Relaxed structures from a DFT study of an adlayer of acac on Al/Ni-terminated NiAl(110)

They can include metastable forms and reference structures, such as a clean host or a free molecule. Learned potentials proposed many of the starting structures, and made any amorphous part.

A slab (Al32C25H35Ni32O10), relaxed in rev-vdW-DF2 with the first 32 atoms held:
134
Lattice="9.9787 0 0 -3.3262 9.408 0 0 0 27.5" pbc="T T F"
Ni 0 0 6
Al 2.495 0 6
Ni 4.989 0 6
Al 7.484 0 6
Al -0.832 2.352 6
Ni 1.663 2.352 6
Al 4.158 2.352 6
Ni 6.652 2.352 6
Ni -1.663 4.704 6
Al 0.832 4.704 6
Ni 3.326 4.704 6
Al 5.821 4.704 6
Al -2.495 7.056 6
Ni 0 7.056 6
Al 2.495 7.056 6
Ni 4.989 7.056 6
Al 0.832 1.176 8.037
Ni 3.326 1.176 8.037
Al 5.821 1.176 8.037
Ni 8.316 1.176 8.037
Ni 0 3.528 8.037
Al 2.495 3.528 8.037
Ni 4.989 3.528 8.037
Al 7.484 3.528 8.037
Al -0.832 5.88 8.037
Ni 1.663 5.88 8.037
Al 4.158 5.88 8.037
Ni 6.653 5.88 8.037
Ni -1.663 8.232 8.037
Al 0.832 8.232 8.037
Ni 3.326 8.232 8.037
Al 5.821 8.232 8.037
Al -0.802 2.33 10.006
Ni 1.653 2.335 10.038
Al 4.144 2.328 10.034
Ni 6.667 2.333 9.99
Ni 3.362 4.705 10.001
Al 5.844 4.725 9.963
Al -2.481 7.053 10.038
Al 2.534 7.055 10.046
Al -0.861 9.398 9.994
Ni -1.594 4.73 10.058
Al 0.877 4.711 10.074
Ni 0.03 7.047 10.113
Ni 5.008 7.053 10.138
Al 4.147 9.375 10.082
Ni 6.635 9.388 10.101
Ni 1.604 9.332 10.208
Ni 5.026 3.652 11.839
Ni 3.162 1.115 11.905
Ni 8.315 1.226 11.921
Ni 0.036 3.466 11.887
Ni 6.656 5.822 11.91
Ni -1.586 8.227 11.926
Al 5.794 1.277 12.004
Al 7.449 3.541 11.974
Ni 1.839 5.922 11.961
Ni 3.388 8.091 12.035
Al 2.524 3.51 12.096
Al -0.781 5.85 12.25
Al 5.991 8.116 12.386
Al 0.822 8.203 12.567
Al 4.238 5.726 12.817
Al 1.243 0.787 13.283
H 7.301 0.074 13.54
O 4.88 0.902 13.569
O -0.427 1.583 13.652
O -0.354 5.103 13.886
H 3.354 7.785 13.861
H 5.156 3.351 14.242
O 6.037 8.248 14.284
C 3.748 8.735 14.339
H 7 1.779 14.412
H 7.027 5.655 14.38
O 0.556 7.994 14.421
H 7.663 3.409 14.467
H -1.926 7.073 14.615
O 4.589 5.606 14.662
C 4.69 1.349 14.796
C 9.067 1.846 14.865
C 7.709 2.416 14.947
H 2.051 6.019 14.942
O 1.74 0.763 15.044
C 4.648 2.79 15.039
C 7.8 6.09 15.045
H 2.954 9.113 14.974
H 3.589 3.111 15.073
C -0.959 5.253 15.053
C 5.001 8.464 15.062
C 0.651 8.546 15.581
O 1.608 3.733 15.725
C 4.465 0.439 15.809
C 3.993 5.707 15.826
C 2.634 6.314 15.825
H 2.726 7.401 15.84
C -0.218 1.607 16.028
H 7.39 2.558 15.983
H 5.101 3.051 16.003
H 7.362 6.241 16.032
C 1.097 1.148 16.097
C -0.485 4.753 16.247
C 4.91 8.519 16.442
C 0.79 4.18 16.549
H 2.104 6.046 16.735
H 0.292 6.742 16.661
H 4.423 0.825 16.825
C 0.11 7.812 16.752
H -0.987 7.914 16.767
H 3.91 8.781 16.797
H 9.256 1.874 16.954
O 6.542 4.188 17.001
H -1.129 4.965 17.102
C 4.483 5.4 17.096
C 1.802 1.183 17.415
H 2.583 1.954 17.363
O 7.054 8.035 17.357
C 5.855 8.326 17.498
C 5.676 4.818 17.636
H 2.258 0.224 17.657
H 0.522 8.197 17.695
H 3.786 5.718 17.874
C 1.117 4.211 18.047
H 1.102 1.438 18.217
H 2.152 3.905 18.233
H 0.957 5.225 18.451
H 0.429 3.554 18.603
C 5.305 8.556 18.901
H 8.386 0.216 19.033
C 5.885 4.978 19.138
H 4.374 7.992 19.067
H 6.666 5.741 19.289
H 6.263 4.033 19.554
H 6.053 8.267 19.649
H 4.985 5.293 19.683
